Relaxed structures: CdAt3

One point defect at a time was put into CdAt3: At vacancy (site 1 of 4); At vacancy (site 2 of 4); At vacancy (site 3 of 4). The perfect cell has 32 atoms. Its lattice was held, and the atoms relaxed.

A neutral At vacancy (site 1 of 4) in CdAt3 (C2), 32-atom cell, spin-polarized, relaxed in r2SCAN:
{"group": "C2", "cell": {"a": 18.925, "b": 14.176, "c": 13.24, "beta": 119.08}, "sites": [["At", "2a", 0, 0.1134, 0], ["At", "2a", 0, 0.6361, 0], ["At", "2b", 0, 0.3844, 0.5], ["At", "4c", 0.0899, 0.8786, 0.8117], ["At", "4c", 0.0939, 0.3757, 0.8875], ["At", "4c", 0.0988, 0.1312, 0.3873], ["At", "4c", 0.1047, 0.6204, 0.3902], ["At", "4c", 0.1729, 0.8713, 0.2356], ["At", "4c", 0.1787, 0.6176, 0.7258], ["At", "4c", 0.1802, 0.3786, 0.2309], ["At", "4c", 0.1833, 0.1379, 0.7415], ["At", "4c", 0.2444, 0.877, 0.5034], ["At", "4c", 0.2469, 0.632, 0.9905], ["Cd", "4c", 0.0308, 0.7353, 0.6295], ["Cd", "4c", 0.0404, 0.994, 0.1997], ["Cd", "4c", 0.0415, 0.2518, 0.6878], ["Cd", "4c", 0.0431, 0.5014, 0.1861]]}

A neutral At vacancy (site 1 of 4) in CdAt3 (C2), 32-atom cell, spin-polarized, relaxed in PBEsol:
{"group": "C2", "cell": {"a": 18.174, "b": 13.787, "c": 12.819, "beta": 118.83}, "sites": [["At", "2a", 0, 0.1256, 0], ["At", "2a", 0, 0.6455, 0], ["At", "2b", 0, 0.3933, 0.5], ["At", "4c", 0.0968, 0.8778, 0.824], ["At", "4c", 0.1006, 0.3754, 0.8935], ["At", "4c", 0.105, 0.1308, 0.393], ["At", "4c", 0.1092, 0.6207, 0.3958], ["At", "4c", 0.1731, 0.8669, 0.2291], ["At", "4c", 0.1798, 0.3746, 0.2252], ["At", "4c", 0.1821, 0.6144, 0.7247], ["At", "4c", 0.1826, 0.1322, 0.7312], ["At", "4c", 0.2446, 0.8756, 0.5033], ["At", "4c", 0.2488, 0.6282, 0.9954], ["Cd", "4c", 0.0324, 0.7388, 0.6303], ["Cd", "4c", 0.0396, 0.9959, 0.1958], ["Cd", "4c", 0.0404, 0.2526, 0.685], ["Cd", "4c", 0.0412, 0.5034, 0.1838]]}

A neutral At vacancy (site 2 of 4) in CdAt3 (C2), 32-atom cell, spin-polarized, relaxed in r2SCAN:
{"group": "C2", "cell": {"a": 18.925, "b": 14.176, "c": 13.24, "beta": 119.08}, "sites": [["At", "2a", 0, 0.3781, 0], ["At", "2a", 0, 0.8796, 0], ["At", "2b", 0, 0.1288, 0.5], ["At", "4c", 0.0439, 0.6412, 0.7315], ["At", "4c", 0.0693, 0.3792, 0.2653], ["At", "4c", 0.0714, 0.1257, 0.7662], ["At", "4c", 0.0719, 0.8788, 0.2655], ["At", "4c", 0.1496, 0.3754, 0.6172], ["At", "4c", 0.1523, 0.8721, 0.6111], ["At", "4c", 0.1545, 0.6213, 0.1147], ["At", "4c", 0.164, 0.1248, 0.1178], ["At", "4c", 0.2457, 0.8767, 0.9935], ["At", "4c", 0.2484, 0.6294, 0.4999], ["Cd", "4c", 0.1906, 0.7406, 0.8043], ["Cd", "4c", 0.2091, 0.2476, 0.8154], ["Cd", "4c", 0.21, 0.4969, 0.3123], ["Cd", "4c", 0.2116, 0.998, 0.3119]]}

A neutral At vacancy (site 2 of 4) in CdAt3 (C2), 32-atom cell, spin-polarized, relaxed in PBEsol:
{"group": "C2", "cell": {"a": 18.174, "b": 13.787, "c": 12.819, "beta": 118.83}, "sites": [["At", "2a", 0, 0.3761, 0], ["At", "2a", 0, 0.876, 0], ["At", "2b", 0, 0.1265, 0.5], ["At", "4c", 0.042, 0.6354, 0.7344], ["At", "4c", 0.0686, 0.3749, 0.2715], ["At", "4c", 0.0705, 0.1216, 0.7721], ["At", "4c", 0.0723, 0.8723, 0.2721], ["At", "4c", 0.1442, 0.3752, 0.6105], ["At", "4c", 0.1471, 0.8737, 0.6056], ["At", "4c", 0.1491, 0.6199, 0.1077], ["At", "4c", 0.1574, 0.1259, 0.1107], ["At", "4c", 0.2458, 0.8849, 0.9933], ["At", "4c", 0.2485, 0.6394, 0.5015], ["Cd", "4c", 0.1908, 0.7409, 0.8062], ["Cd", "4c", 0.2099, 0.4998, 0.3154], ["Cd", "4c", 0.2101, 0.2487, 0.817], ["Cd", "4c", 0.2113, 0.9992, 0.3128]]}

A neutral At vacancy (site 3 of 4) in CdAt3 (C2), 32-atom cell, spin-polarized, relaxed in r2SCAN:
31
Lattice="-4.7857 7.0878 8.1628 -4.7857 -7.0878 8.1628 13.2363 0 0.3014" pbc="T T T"
Cd 2.13 0.038 0.559
At 1.235 1.772 2.735
At 8.02 -1.754 2.976
At 10.813 -1.715 4.286
At 3.838 1.393 4.316
At 0.411 -1.569 5.26
At 6.484 0.934 5.882
At -2.104 -5.263 6.496
At -2.38 1.784 6.662
At 4.394 5.254 6.683
Cd -0.185 -3.32 7.504
Cd -0.191 3.476 7.536
At 2.235 -4.833 8.041
At -4.759 -1.969 8.278
At 8.46 5.285 8.306
Cd 5.888 -0.565 8.353
At 1.893 1.626 8.38
Cd -2.763 0.036 8.949
Cd 4.3 -3.001 9.025
Cd 4.027 3.511 8.99
At -0.559 5.37 9.714
At -0.65 -1.747 9.896
At 5.956 -5.275 9.998
At 5.977 1.73 10.21
At -3.406 1.812 11.172
At 3.272 -1.76 11.5
At -7.059 -1.844 12.325
At -0.549 1.833 12.362
At -4.179 -1.922 13.441
At 2.264 1.935 13.686
Cd 1.564 0.103 15.849

A neutral At vacancy (site 3 of 4) in CdAt3 (C2), 32-atom cell, spin-polarized, relaxed in PBEsol:
31
Lattice="-4.5967 6.8934 7.8388 -4.5967 -6.8934 7.8388 12.8146 0 0.3487" pbc="T T T"
Cd 2.033 0.006 0.548
At 1.113 1.758 2.669
At 7.681 -1.668 2.9
At 10.463 -1.655 4.176
At 3.752 1.433 4.153
At 0.483 -1.486 5.05
At 6.411 1.021 5.689
At -2.063 -5.118 6.171
At -2.302 1.748 6.309
At 4.258 5.114 6.339
Cd -0.121 -3.265 7.236
Cd -0.116 3.355 7.261
At 2.223 -4.83 7.768
At -4.566 -2.02 7.902
Cd 5.729 -0.534 8.069
At 1.891 1.45 8.07
At 8.207 5.004 8.056
Cd -2.649 0.01 8.578
Cd 3.931 3.401 8.644
Cd 4.204 -2.912 8.683
At -0.475 5.212 9.445
At -0.555 -1.707 9.617
At 5.806 -5.154 9.766
At 5.873 1.713 9.949
At -3.317 1.808 10.743
At 3.116 -1.641 11.094
At -6.797 -1.753 11.83
At -0.46 1.808 11.888
At -3.918 -1.8 12.911
At 2.346 1.934 13.192
Cd 1.605 0.083 15.282
